Relaxed structures from a DFT study of C at the Σ5 (001) twist grain boundary in fcc Ir

They can include metastable forms and reference structures, such as a clean host or a free molecule. Learned potentials proposed many of the starting structures, and made any amorphous part.

A periodic cell (CIr140), relaxed in r2SCAN with the first 20 atoms held:
141
Lattice="6.0794 6.0794 0 -6.0794 6.0794 0 -1.2228 -2.4329 27.4378" pbc="T T T"
Ir -0.001 0.001 0.864
Ir -0.001 6.08 0.864
Ir -1.23 2.445 1.172
Ir 1.23 3.635 1.172
Ir -2.444 4.85 1.172
Ir 3.635 4.849 1.172
Ir -3.634 7.31 1.171
Ir 2.445 7.31 1.171
Ir -1.23 8.524 1.172
Ir 1.23 9.714 1.172
Ir -1.815 -0.624 26.271
Ir -0.621 1.839 26.271
Ir -3.026 3.052 26.274
Ir 3.053 3.052 26.274
Ir -5.492 4.243 26.271
Ir 0.587 4.243 26.271
Ir -1.815 5.455 26.271
Ir -0.621 7.919 26.271
Ir -4.259 6.686 26.572
Ir 1.82 6.686 26.572
Ir 0.605 1.809 2.995
Ir -3.041 3.039 3.034
Ir 3.039 3.038 3.035
Ir -0.606 4.268 2.996
Ir -4.269 5.472 2.997
Ir 1.81 5.472 2.996
Ir -1.811 6.684 2.997
Ir 4.268 6.684 2.996
Ir 0.605 7.887 2.992
Ir -0.606 10.347 2.995
Ir -0.002 -0.002 4.932
Ir -1.207 2.432 4.929
Ir 1.202 3.643 4.928
Ir -2.438 4.872 4.928
Ir 3.643 4.873 4.928
Ir -0.004 6.078 4.931
Ir -3.645 7.281 4.929
Ir 2.431 7.282 4.928
Ir -1.206 8.513 4.931
Ir 1.201 9.723 4.93
Ir 0.62 1.815 6.843
Ir -3.046 3.036 6.847
Ir -0.627 4.253 6.847
Ir -4.262 5.452 6.848
Ir 1.816 5.457 6.843
Ir -1.822 6.697 6.846
Ir 4.253 6.701 6.845
Ir 0.619 7.896 6.847
Ir -0.628 10.336 6.848
Ir 3.034 3.037 6.851
Ir 1.214 3.638 8.749
Ir -0.012 -0.002 8.76
Ir -1.212 2.433 8.766
Ir -2.438 4.868 8.768
Ir 3.64 4.872 8.767
Ir -0.005 6.071 8.764
Ir -3.649 7.278 8.764
Ir 2.427 7.28 8.769
Ir -1.212 8.505 8.77
Ir 1.196 9.718 8.768
Ir -1.82 0.599 10.701
Ir 0.594 1.817 10.693
Ir -3.043 3.036 10.658
Ir 3.027 3.045 10.663
Ir -0.586 4.256 10.686
Ir -4.292 5.48 10.678
Ir 1.804 5.47 10.709
Ir -1.817 6.67 10.697
Ir 0.591 7.872 10.701
Ir -0.625 10.34 10.694
Ir -1.223 2.43 12.523
Ir -4.901 3.608 12.489
Ir 1.217 3.633 12.545
Ir 3.624 4.84 12.548
Ir -2.495 4.858 12.521
Ir -3.65 7.332 12.504
Ir 2.439 7.294 12.534
Ir -1.241 8.512 12.539
Ir -0.047 0.019 12.829
Ir 0 6.069 12.85
C -3.583 4.857 14.205
Ir -3.002 2.945 14.568
Ir 3.035 3.029 14.573
Ir -0.576 1.814 14.894
Ir -5.489 4.267 14.876
Ir 0.605 4.272 14.903
Ir -1.737 5.498 14.901
Ir 4.279 5.479 14.89
Ir -4.266 6.69 14.869
Ir 1.802 6.674 14.896
Ir -0.597 7.905 14.903
Ir -2.431 1.233 16.726
Ir 1.238 2.444 16.741
Ir 2.44 4.86 16.731
Ir -1.22 9.738 16.732
Ir -0.003 0.017 16.787
Ir -1.202 3.644 16.757
Ir -3.643 4.872 16.832
Ir 0.012 6.084 16.786
Ir -2.426 7.328 16.759
Ir 1.222 8.509 16.754
Ir -1.829 -0.602 18.668
Ir -0.602 1.836 18.672
Ir -3.032 3.041 18.671
Ir 3.035 3.049 18.67
Ir -5.473 4.25 18.673
Ir 0.611 4.263 18.682
Ir -1.826 5.486 18.681
Ir -4.244 6.698 18.683
Ir 1.85 6.695 18.679
Ir -0.605 7.92 18.671
Ir 0.001 -0.002 20.603
Ir -2.423 1.229 20.596
Ir -4.869 2.425 20.595
Ir 1.214 2.428 20.593
Ir -1.214 3.659 20.59
Ir -3.647 4.867 20.597
Ir 2.436 4.87 20.594
Ir 0.006 6.075 20.599
Ir -2.422 7.312 20.597
Ir -1.215 9.742 20.588
Ir -1.82 -0.596 22.515
Ir -0.609 1.818 22.512
Ir -3.048 3.047 22.508
Ir 3.027 3.046 22.509
Ir -5.46 4.253 22.513
Ir 0.619 4.259 22.516
Ir -1.821 5.487 22.514
Ir -4.256 6.69 22.518
Ir 1.828 6.693 22.52
Ir -0.609 7.897 22.511
Ir -2.447 1.217 24.449
Ir -4.863 2.424 24.447
Ir 1.217 2.424 24.447
Ir -1.218 3.647 24.405
Ir -3.648 4.875 24.443
Ir 2.43 4.876 24.444
Ir -2.447 7.296 24.447
Ir -1.219 9.727 24.406
Ir 0.012 0.004 24.452
Ir 0.011 6.084 24.453

A periodic cell (CIr140), relaxed in r2SCAN with the first 20 atoms held:
141
Lattice="6.0794 6.0794 0 -6.0794 6.0794 0 -1.2228 -2.4329 27.4378" pbc="T T T"
Ir -0.001 0.001 0.864
Ir -0.001 6.08 0.864
Ir -1.23 2.445 1.172
Ir 1.23 3.635 1.172
Ir -2.444 4.85 1.172
Ir 3.635 4.849 1.172
Ir -3.634 7.31 1.171
Ir 2.445 7.31 1.171
Ir -1.23 8.524 1.172
Ir 1.23 9.714 1.172
Ir -1.815 -0.624 26.271
Ir -0.621 1.839 26.271
Ir -3.026 3.052 26.274
Ir 3.053 3.052 26.274
Ir -5.492 4.243 26.271
Ir 0.587 4.243 26.271
Ir -1.815 5.455 26.271
Ir -0.621 7.919 26.271
Ir -4.259 6.686 26.572
Ir 1.82 6.686 26.572
Ir 0.604 1.808 2.994
Ir -3.042 3.038 3.033
Ir 3.038 3.038 3.034
Ir -0.606 4.266 2.996
Ir -4.269 5.471 2.996
Ir 1.81 5.471 2.995
Ir -1.812 6.684 2.998
Ir 4.268 6.684 2.997
Ir 0.604 7.888 2.994
Ir -0.606 10.348 2.994
Ir -0.001 -0.001 4.929
Ir -1.209 2.432 4.927
Ir 1.202 3.64 4.931
Ir -2.439 4.871 4.928
Ir 3.645 4.87 4.927
Ir -0.003 6.074 4.931
Ir -3.646 7.282 4.929
Ir 2.431 7.277 4.926
Ir -1.205 8.51 4.928
Ir 1.202 9.72 4.931
Ir 0.619 1.813 6.849
Ir -3.042 3.032 6.85
Ir 3.035 3.036 6.846
Ir -0.626 4.252 6.844
Ir -4.266 5.449 6.844
Ir 1.817 5.451 6.846
Ir -1.823 6.699 6.845
Ir 4.254 6.694 6.847
Ir 0.622 7.895 6.846
Ir -0.628 10.333 6.847
Ir -0.008 -0.001 8.764
Ir -1.222 2.426 8.759
Ir 1.203 3.638 8.77
Ir -2.443 4.864 8.76
Ir 3.643 4.865 8.774
Ir -0.001 6.067 8.764
Ir -3.658 7.279 8.764
Ir 2.425 7.264 8.769
Ir -1.207 8.51 8.768
Ir 1.199 9.721 8.77
Ir -1.829 6.676 10.609
Ir -1.815 0.594 10.712
Ir 0.594 1.799 10.698
Ir -3.041 3.025 10.657
Ir 3.027 3.039 10.656
Ir -0.602 4.238 10.681
Ir -4.291 5.463 10.682
Ir 1.804 5.466 10.716
Ir 0.611 7.894 10.688
Ir -0.616 10.337 10.706
Ir -1.228 2.433 12.538
Ir -4.864 3.631 12.539
Ir 1.227 3.611 12.547
Ir -2.458 4.777 12.539
Ir 2.454 7.313 12.543
Ir 3.64 4.836 12.55
Ir -3.649 7.3 12.567
Ir -1.222 8.523 12.566
Ir 0.015 0.001 12.871
Ir 0.101 6.04 12.878
C -1.813 6.619 13.231
Ir -3.031 3.045 14.592
Ir 3.018 3.092 14.615
Ir -0.598 1.826 14.898
Ir -5.475 4.286 14.902
Ir 0.609 4.266 14.919
Ir -1.818 5.539 14.919
Ir 4.279 5.497 14.892
Ir -4.296 6.697 14.933
Ir 1.822 6.686 14.904
Ir -0.572 7.944 14.956
Ir -2.432 1.235 16.733
Ir 1.222 2.446 16.747
Ir -3.634 4.862 16.744
Ir 2.437 4.867 16.742
Ir 1.247 8.53 16.74
Ir -1.221 9.749 16.743
Ir -0.005 0.017 16.78
Ir -1.216 3.631 16.752
Ir 0.004 6.088 16.785
Ir -2.443 7.331 16.763
Ir -1.834 -0.597 18.674
Ir -0.6 1.828 18.692
Ir -3.033 3.047 18.671
Ir 3.039 3.054 18.674
Ir -5.466 4.256 18.671
Ir 0.606 4.256 18.676
Ir -1.83 5.482 18.672
Ir -4.242 6.69 18.684
Ir 1.837 6.694 18.679
Ir -0.601 7.923 18.673
Ir 0.003 0.001 20.598
Ir -2.427 1.232 20.599
Ir -4.868 2.429 20.595
Ir 1.215 2.429 20.598
Ir -1.214 3.661 20.589
Ir -3.645 4.867 20.595
Ir 2.432 4.872 20.597
Ir 0.003 6.08 20.602
Ir -2.423 7.31 20.594
Ir -1.217 9.742 20.587
Ir -1.822 -0.593 22.515
Ir -0.61 1.818 22.515
Ir -3.051 3.049 22.507
Ir 3.029 3.047 22.507
Ir -5.461 4.257 22.512
Ir 0.62 4.257 22.514
Ir -1.821 5.487 22.514
Ir -4.254 6.69 22.518
Ir 1.824 6.694 22.519
Ir -0.611 7.899 22.513
Ir -2.448 1.217 24.448
Ir -4.863 2.424 24.448
Ir 1.217 2.425 24.446
Ir -1.219 3.648 24.405
Ir -3.649 4.875 24.444
Ir 2.43 4.876 24.445
Ir -2.447 7.297 24.447
Ir -1.218 9.728 24.405
Ir 0.011 0.004 24.451
Ir 0.011 6.083 24.452

A periodic cell (CIr140), relaxed in r2SCAN with the first 20 atoms held:
141
Lattice="6.0794 6.0794 0 -6.0794 6.0794 0 -1.2228 -2.4329 27.4378" pbc="T T T"
Ir -0.001 0.001 0.864
Ir -0.001 6.08 0.864
Ir -1.23 2.445 1.172
Ir 1.23 3.635 1.172
Ir -2.444 4.85 1.172
Ir 3.635 4.849 1.172
Ir -3.634 7.31 1.171
Ir 2.445 7.31 1.171
Ir -1.23 8.524 1.172
Ir 1.23 9.714 1.172
Ir -1.815 -0.624 26.271
Ir -0.621 1.839 26.271
Ir -3.026 3.052 26.274
Ir 3.053 3.052 26.274
Ir -5.492 4.243 26.271
Ir 0.587 4.243 26.271
Ir -1.815 5.455 26.271
Ir -0.621 7.919 26.271
Ir -4.259 6.686 26.572
Ir 1.82 6.686 26.572
Ir 0.603 1.813 2.997
Ir -3.041 3.044 3.033
Ir 3.038 3.043 3.033
Ir -0.607 4.271 2.995
Ir -4.269 5.477 2.995
Ir 1.808 5.476 2.995
Ir -1.812 6.688 2.994
Ir 4.266 6.687 2.997
Ir 0.603 7.892 2.996
Ir -0.607 10.351 2.994
Ir -0.006 0.005 4.931
Ir -1.209 2.441 4.929
Ir 1.201 3.648 4.929
Ir -2.439 4.879 4.932
Ir 3.639 4.88 4.931
Ir -0.002 6.083 4.93
Ir -3.649 7.286 4.929
Ir 2.431 7.292 4.926
Ir -1.21 8.516 4.927
Ir 1.197 9.731 4.927
Ir 0.619 1.826 6.845
Ir -3.048 3.044 6.849
Ir 3.035 3.047 6.846
Ir -0.632 4.268 6.845
Ir -4.264 5.461 6.847
Ir 1.812 5.464 6.849
Ir -1.826 6.71 6.846
Ir 4.251 6.707 6.844
Ir 0.615 7.908 6.848
Ir -0.63 10.343 6.847
Ir -0.013 0.003 8.763
Ir -1.217 2.446 8.761
Ir 1.198 3.66 8.765
Ir -2.439 4.883 8.771
Ir 3.637 4.879 8.769
Ir -0.002 6.09 8.765
Ir -3.65 7.289 8.768
Ir 2.425 7.303 8.76
Ir -1.215 8.518 8.774
Ir 1.184 9.736 8.768
Ir 0.595 1.832 10.611
Ir -1.844 0.605 10.679
Ir -3.056 3.043 10.656
Ir 3.039 3.056 10.658
Ir -0.617 4.295 10.684
Ir -4.266 5.472 10.686
Ir 1.798 5.488 10.699
Ir -1.825 6.699 10.705
Ir 0.592 7.897 10.713
Ir -0.614 10.358 10.717
Ir -1.302 2.457 12.535
Ir -4.848 3.634 12.541
Ir -2.453 4.865 12.541
Ir 3.609 4.856 12.549
Ir 2.434 7.313 12.539
Ir -1.241 8.521 12.549
Ir 1.219 3.651 12.57
Ir -3.634 7.308 12.565
Ir -0.038 -0.095 12.879
Ir 0.003 6.068 12.869
C 0.541 1.816 13.239
Ir -3.04 3.031 14.592
Ir 3.086 3.059 14.614
Ir -0.552 1.818 14.92
Ir -5.479 4.252 14.909
Ir 0.61 4.292 14.939
Ir -1.797 5.473 14.899
Ir 4.263 5.468 14.917
Ir -4.221 6.645 14.949
Ir 1.819 6.672 14.891
Ir -0.592 7.879 14.896
Ir -1.225 3.63 16.74
Ir -3.637 4.836 16.742
Ir 2.44 4.858 16.749
Ir -2.418 7.295 16.749
Ir 1.236 8.506 16.73
Ir -1.222 9.717 16.736
Ir 0.002 -0.002 16.785
Ir -2.456 1.211 16.756
Ir 1.25 2.438 16.761
Ir 0.012 6.086 16.78
Ir -1.83 -0.607 18.675
Ir -0.604 1.826 18.672
Ir -3.038 3.03 18.67
Ir 3.048 3.036 18.674
Ir -5.469 4.24 18.672
Ir 0.608 4.239 18.676
Ir -1.829 5.465 18.672
Ir -4.24 6.677 18.68
Ir 1.824 6.676 18.699
Ir -0.603 7.91 18.674
Ir 0.005 -0.013 20.601
Ir -2.424 1.219 20.595
Ir -4.868 2.421 20.599
Ir 1.21 2.417 20.594
Ir -1.218 3.65 20.588
Ir -3.646 4.859 20.594
Ir 2.433 4.856 20.598
Ir 0.005 6.068 20.599
Ir -2.423 7.302 20.594
Ir -1.214 9.733 20.59
Ir -1.821 -0.6 22.513
Ir -0.61 1.81 22.514
Ir -3.049 3.04 22.506
Ir 3.028 3.04 22.507
Ir -5.458 4.25 22.514
Ir 0.617 4.248 22.514
Ir -1.822 5.48 22.512
Ir -4.253 6.685 22.517
Ir 1.825 6.685 22.519
Ir -0.611 7.891 22.515
Ir -2.447 1.214 24.448
Ir -4.862 2.42 24.446
Ir 1.217 2.421 24.445
Ir -1.219 3.645 24.405
Ir -3.65 4.872 24.447
Ir 2.431 4.872 24.444
Ir -2.446 7.293 24.448
Ir -1.219 9.724 24.405
Ir 0.011 0 24.451
Ir 0.011 6.079 24.451

A periodic cell (CIr140), relaxed in r2SCAN with the first 20 atoms held:
141
Lattice="6.0794 6.0794 0 -6.0794 6.0794 0 -1.2228 -2.4329 27.4378" pbc="T T T"
Ir -0.001 0.001 0.864
Ir -0.001 6.08 0.864
Ir -1.23 2.445 1.172
Ir 1.23 3.635 1.172
Ir -2.444 4.85 1.172
Ir 3.635 4.849 1.172
Ir -3.634 7.31 1.171
Ir 2.445 7.31 1.171
Ir -1.23 8.524 1.172
Ir 1.23 9.714 1.172
Ir -1.815 -0.624 26.271
Ir -0.621 1.839 26.271
Ir -3.026 3.052 26.274
Ir 3.053 3.052 26.274
Ir -5.492 4.243 26.271
Ir 0.587 4.243 26.271
Ir -1.815 5.455 26.271
Ir -0.621 7.919 26.271
Ir -4.259 6.686 26.572
Ir 1.82 6.686 26.572
Ir 0.609 1.808 2.994
Ir -3.037 3.037 3.033
Ir 3.043 3.037 3.034
Ir -0.601 4.267 2.996
Ir -4.264 5.472 2.997
Ir 1.814 5.472 2.995
Ir -1.807 6.684 2.995
Ir 4.272 6.684 2.995
Ir 0.609 7.888 2.995
Ir -0.601 10.347 2.997
Ir 0.008 -0.003 4.931
Ir -1.195 2.43 4.927
Ir 1.211 3.645 4.927
Ir -2.429 4.869 4.926
Ir 3.651 4.875 4.929
Ir 0.004 6.077 4.93
Ir -3.637 7.281 4.931
Ir 2.442 7.281 4.931
Ir -1.2 8.512 4.929
Ir 1.21 9.72 4.929
Ir 0.632 1.817 6.846
Ir -3.03 3.037 6.849
Ir 3.046 3.035 6.846
Ir -0.613 4.253 6.848
Ir -4.249 5.453 6.844
Ir 1.829 5.451 6.846
Ir -1.81 6.696 6.849
Ir 4.266 6.7 6.846
Ir 0.633 7.893 6.843
Ir -0.617 10.335 6.846
Ir 0.015 -0.001 8.764
Ir -1.182 2.425 8.768
Ir 1.218 3.643 8.774
Ir -2.423 4.857 8.759
Ir 3.651 4.871 8.768
Ir 0.004 6.071 8.764
Ir -3.636 7.282 8.769
Ir 2.441 7.277 8.77
Ir -1.196 8.501 8.764
Ir 1.219 9.715 8.761
Ir -0.593 10.33 10.61
Ir -1.812 0.61 10.686
Ir 0.617 1.804 10.717
Ir -3.022 3.038 10.657
Ir 3.044 3.024 10.658
Ir -0.589 4.265 10.712
Ir -4.234 5.477 10.68
Ir 1.826 5.463 10.705
Ir -1.797 6.673 10.697
Ir 0.62 7.867 10.683
Ir -1.226 2.449 12.541
Ir -4.771 3.624 12.539
Ir 1.247 3.641 12.549
Ir -2.428 4.848 12.537
Ir -3.605 7.304 12.55
Ir 2.457 7.295 12.542
Ir 3.638 4.854 12.566
Ir -1.213 8.508 12.568
Ir 0.045 0.097 12.875
Ir 0.005 6.09 12.869
C -0.536 10.344 13.229
Ir -3.049 3.049 14.595
Ir 2.985 3.024 14.614
Ir -0.614 1.825 14.91
Ir -5.542 4.26 14.918
Ir 0.577 4.279 14.894
Ir -1.83 5.488 14.894
Ir -4.273 6.693 14.914
Ir 1.787 6.687 14.897
Ir -0.624 7.867 14.939
Ir 4.21 5.514 14.955
Ir -2.457 1.243 16.742
Ir 1.214 2.441 16.739
Ir -1.244 3.652 16.727
Ir 2.404 4.863 16.75
Ir -2.453 7.3 16.749
Ir 1.217 8.528 16.742
Ir -0.009 0.006 16.785
Ir -3.637 4.868 16.757
Ir -0.019 6.077 16.78
Ir -1.259 9.72 16.758
Ir -1.85 -0.598 18.674
Ir -0.619 1.838 18.671
Ir -3.053 3.049 18.67
Ir 3.02 3.043 18.674
Ir 0.594 4.248 18.675
Ir -5.484 4.252 18.672
Ir -1.834 5.483 18.692
Ir -4.26 6.686 18.682
Ir 1.819 6.693 18.679
Ir -0.617 7.918 18.677
Ir -0.011 -0.003 20.601
Ir -2.436 1.229 20.594
Ir -4.878 2.428 20.596
Ir 1.198 2.424 20.596
Ir -1.228 3.656 20.592
Ir -3.658 4.869 20.595
Ir 2.421 4.866 20.595
Ir -0.011 6.076 20.599
Ir -2.436 7.311 20.598
Ir -1.227 9.74 20.587
Ir -1.832 -0.595 22.512
Ir -0.62 1.816 22.515
Ir -3.06 3.046 22.507
Ir 3.021 3.045 22.507
Ir -5.469 4.256 22.514
Ir 0.611 4.254 22.515
Ir -1.83 5.485 22.515
Ir -4.264 6.691 22.518
Ir 1.816 6.69 22.517
Ir -0.617 7.897 22.513
Ir -4.866 2.423 24.445
Ir 1.213 2.424 24.446
Ir -1.223 3.647 24.405
Ir -3.654 4.875 24.445
Ir 2.426 4.876 24.445
Ir -2.452 7.296 24.448
Ir -1.224 9.726 24.405
Ir 0.007 0.003 24.452
Ir -2.451 1.216 24.45
Ir 0.006 6.082 24.451

A periodic cell (CIr140), relaxed in r2SCAN with the first 20 atoms held:
141
Lattice="6.0794 6.0794 0 -6.0794 6.0794 0 -1.2228 -2.4329 27.4378" pbc="T T T"
Ir -0.001 0.001 0.864
Ir -0.001 6.08 0.864
Ir -1.23 2.445 1.172
Ir 1.23 3.635 1.172
Ir -2.444 4.85 1.172
Ir 3.635 4.849 1.172
Ir -3.634 7.31 1.171
Ir 2.445 7.31 1.171
Ir -1.23 8.524 1.172
Ir 1.23 9.714 1.172
Ir -1.815 -0.624 26.271
Ir -0.621 1.839 26.271
Ir -3.026 3.052 26.274
Ir 3.053 3.052 26.274
Ir -5.492 4.243 26.271
Ir 0.587 4.243 26.271
Ir -1.815 5.455 26.271
Ir -0.621 7.919 26.271
Ir -4.259 6.686 26.572
Ir 1.82 6.686 26.572
Ir 0.608 1.807 2.996
Ir -3.037 3.038 3.034
Ir 3.042 3.038 3.034
Ir -0.603 4.267 2.996
Ir -4.264 5.471 2.996
Ir 1.814 5.471 2.997
Ir -1.808 6.684 2.993
Ir 4.272 6.683 2.996
Ir 0.607 7.886 2.995
Ir -0.602 10.346 2.996
Ir 0.004 -0.004 4.931
Ir -1.199 2.432 4.929
Ir 1.209 3.64 4.929
Ir -2.431 4.87 4.931
Ir 3.65 4.87 4.929
Ir 0.004 6.074 4.931
Ir -3.64 7.278 4.93
Ir 2.44 7.28 4.927
Ir -1.2 8.507 4.928
Ir 1.208 9.721 4.928
Ir 0.631 1.815 6.848
Ir 3.047 3.031 6.847
Ir -0.616 4.254 6.847
Ir -4.254 5.449 6.848
Ir 1.829 5.45 6.847
Ir -1.814 6.695 6.847
Ir 4.268 6.695 6.844
Ir 0.627 7.893 6.843
Ir -0.619 10.329 6.846
Ir -3.033 3.031 6.851
Ir 2.444 7.288 8.749
Ir 0.006 -0.016 8.76
Ir -1.196 2.427 8.765
Ir 1.214 3.638 8.769
Ir -2.423 4.863 8.77
Ir 3.649 4.864 8.765
Ir 0.012 6.071 8.764
Ir -3.636 7.272 8.768
Ir -1.197 8.503 8.77
Ir 1.211 9.716 8.767
Ir -1.815 0.59 10.692
Ir 0.603 1.784 10.679
Ir -3.042 3.022 10.664
Ir 3.047 3.033 10.658
Ir -0.585 4.261 10.7
Ir -4.256 5.451 10.693
Ir 1.828 5.489 10.687
Ir -1.789 6.666 10.7
Ir 0.613 7.878 10.711
Ir -0.595 10.336 10.701
Ir -1.247 2.422 12.501
Ir -4.837 3.623 12.547
Ir 1.225 3.578 12.524
Ir -2.432 4.831 12.542
Ir 3.654 4.85 12.524
Ir -3.6 7.253 12.486
Ir 2.455 7.291 12.547
Ir -1.209 8.512 12.533
Ir -0.011 -0.054 12.829
Ir 0.015 6.073 12.848
C 1.217 2.501 14.213
Ir -3.034 3.039 14.573
Ir 3.131 3.077 14.566
Ir -0.619 1.823 14.874
Ir -5.485 4.283 14.892
Ir 0.575 4.345 14.904
Ir -1.829 5.491 14.9
Ir 4.261 5.511 14.892
Ir -4.269 6.676 14.871
Ir 1.801 6.69 14.9
Ir -0.598 7.888 14.901
Ir -2.452 1.239 16.744
Ir -3.666 4.868 16.738
Ir 1.221 8.526 16.728
Ir -1.242 9.735 16.72
Ir -0.019 0.004 16.785
Ir 1.206 2.443 16.83
Ir -1.257 3.659 16.756
Ir 2.429 4.886 16.762
Ir -0.006 6.098 16.787
Ir -2.436 7.303 16.755
Ir -1.843 -0.597 18.671
Ir -0.623 1.839 18.677
Ir -3.055 3.041 18.671
Ir 3.032 3.054 18.671
Ir -5.481 4.256 18.667
Ir 0.592 4.259 18.681
Ir -1.846 5.48 18.672
Ir -4.254 6.689 18.68
Ir 1.812 6.694 18.688
Ir -0.621 7.934 18.673
Ir -0.009 -0.003 20.603
Ir -2.435 1.234 20.593
Ir -4.88 2.432 20.594
Ir 1.201 2.427 20.597
Ir -1.229 3.664 20.591
Ir -3.658 4.87 20.596
Ir 2.424 4.872 20.598
Ir -0.006 6.081 20.599
Ir -2.433 7.311 20.595
Ir -1.227 9.742 20.588
Ir -1.83 -0.591 22.512
Ir -0.618 1.817 22.514
Ir -3.058 3.045 22.509
Ir 3.021 3.049 22.508
Ir -5.465 4.258 22.515
Ir 0.609 4.257 22.514
Ir -1.83 5.487 22.511
Ir -4.26 6.693 22.518
Ir 1.814 6.692 22.52
Ir -0.62 7.901 22.516
Ir -2.452 1.217 24.449
Ir -4.866 2.425 24.445
Ir 1.213 2.425 24.444
Ir -1.222 3.648 24.405
Ir -3.653 4.876 24.447
Ir 2.427 4.877 24.445
Ir -2.452 7.296 24.449
Ir -1.223 9.728 24.406
Ir 0.006 0.004 24.451
Ir 0.006 6.083 24.452

A periodic cell (CIr140), relaxed in r2SCAN with the first 20 atoms held:
141
Lattice="6.0794 6.0794 0 -6.0794 6.0794 0 -1.2228 -2.4329 27.4378" pbc="T T T"
Ir -0.001 0.001 0.864
Ir -0.001 6.08 0.864
Ir -1.23 2.445 1.172
Ir 1.23 3.635 1.172
Ir -2.444 4.85 1.172
Ir 3.635 4.849 1.172
Ir -3.634 7.31 1.171
Ir 2.445 7.31 1.171
Ir -1.23 8.524 1.172
Ir 1.23 9.714 1.172
Ir -1.815 -0.624 26.271
Ir -0.621 1.839 26.271
Ir -3.026 3.052 26.274
Ir 3.053 3.052 26.274
Ir -5.492 4.243 26.271
Ir 0.587 4.243 26.271
Ir -1.815 5.455 26.271
Ir -0.621 7.919 26.271
Ir -4.259 6.686 26.572
Ir 1.82 6.686 26.572
Ir 0.605 1.813 2.995
Ir -3.04 3.042 3.034
Ir 3.039 3.042 3.034
Ir -0.605 4.272 2.995
Ir -4.269 5.476 2.996
Ir 1.811 5.476 2.994
Ir -1.811 6.688 2.997
Ir 4.268 6.688 2.997
Ir 0.605 7.891 2.995
Ir -0.605 10.351 2.996
Ir -0.001 0.004 4.931
Ir -1.206 2.438 4.928
Ir 1.203 3.651 4.928
Ir -2.437 4.879 4.927
Ir 3.644 4.881 4.93
Ir -0.001 6.085 4.932
Ir -3.646 7.289 4.929
Ir 2.434 7.289 4.931
Ir -1.207 8.52 4.929
Ir 1.202 9.727 4.929
Ir 0.623 1.829 6.845
Ir 3.037 3.048 6.847
Ir -0.623 4.265 6.843
Ir -4.264 5.463 6.844
Ir 1.818 5.463 6.847
Ir -1.825 6.708 6.846
Ir 4.258 6.709 6.847
Ir 0.62 7.904 6.846
Ir -0.627 10.344 6.848
Ir -3.042 3.048 6.85
Ir -2.441 4.869 8.749
Ir -0.002 0.014 8.76
Ir -1.206 2.442 8.767
Ir 1.202 3.654 8.769
Ir 3.64 4.885 8.767
Ir -0.008 6.087 8.764
Ir -3.646 7.294 8.766
Ir 2.427 7.294 8.77
Ir -1.21 8.521 8.769
Ir 1.201 9.731 8.765
Ir -1.82 0.628 10.693
Ir 0.599 1.823 10.702
Ir 3.037 3.045 10.658
Ir -3.033 3.054 10.664
Ir -0.609 4.28 10.71
Ir -4.261 5.489 10.692
Ir 1.794 5.491 10.7
Ir -1.824 6.668 10.685
Ir 0.591 7.898 10.699
Ir -0.598 10.375 10.679
Ir -1.235 2.457 12.547
Ir 1.216 3.647 12.533
Ir -4.825 3.657 12.503
Ir -2.448 4.866 12.545
Ir 3.607 4.903 12.487
Ir -3.647 7.307 12.525
Ir 2.439 7.325 12.542
Ir -1.217 8.576 12.52
Ir 0.022 0.05 12.83
Ir -0.006 6.085 12.85
C -1.228 9.661 14.203
Ir -3.056 3.041 14.571
Ir 2.941 3.004 14.568
Ir -0.609 1.795 14.894
Ir -5.474 4.256 14.873
Ir 0.584 4.27 14.899
Ir -1.812 5.47 14.902
Ir 4.259 5.485 14.875
Ir -4.271 6.65 14.89
Ir 1.818 6.67 14.898
Ir -0.59 7.816 14.905
Ir -2.428 1.211 16.738
Ir 1.234 2.423 16.723
Ir -1.229 3.632 16.725
Ir -3.642 4.841 16.745
Ir 0.011 0 16.785
Ir 2.422 4.856 16.756
Ir -0.002 6.065 16.787
Ir -2.442 7.272 16.762
Ir 1.248 8.499 16.759
Ir -1.215 9.715 16.828
Ir -1.836 -0.609 18.673
Ir -0.607 1.822 18.667
Ir -3.037 3.038 18.671
Ir 3.035 3.025 18.671
Ir -5.465 4.24 18.677
Ir 0.612 4.224 18.673
Ir -1.822 5.465 18.682
Ir -4.247 6.677 18.678
Ir 1.835 6.679 18.679
Ir -0.601 7.9 18.681
Ir 0.002 -0.012 20.603
Ir -2.424 1.219 20.595
Ir -4.867 2.414 20.598
Ir 1.209 2.415 20.596
Ir -1.216 3.646 20.586
Ir -3.647 4.854 20.593
Ir 2.43 4.857 20.595
Ir 0 6.062 20.6
Ir -2.426 7.297 20.598
Ir -1.218 9.73 20.59
Ir -1.825 -0.602 22.514
Ir -0.614 1.808 22.516
Ir -3.052 3.041 22.509
Ir 3.028 3.036 22.507
Ir -5.462 4.248 22.514
Ir 0.62 4.244 22.516
Ir -1.82 5.478 22.515
Ir -4.256 6.682 22.516
Ir 1.825 6.682 22.515
Ir -0.609 7.888 22.514
Ir -2.448 1.213 24.45
Ir -4.863 2.419 24.446
Ir 1.217 2.419 24.448
Ir -1.219 3.644 24.405
Ir -3.649 4.871 24.445
Ir 2.43 4.872 24.445
Ir -2.448 7.292 24.447
Ir -1.22 9.722 24.404
Ir 0.011 -0.001 24.452
Ir 0.012 6.079 24.453
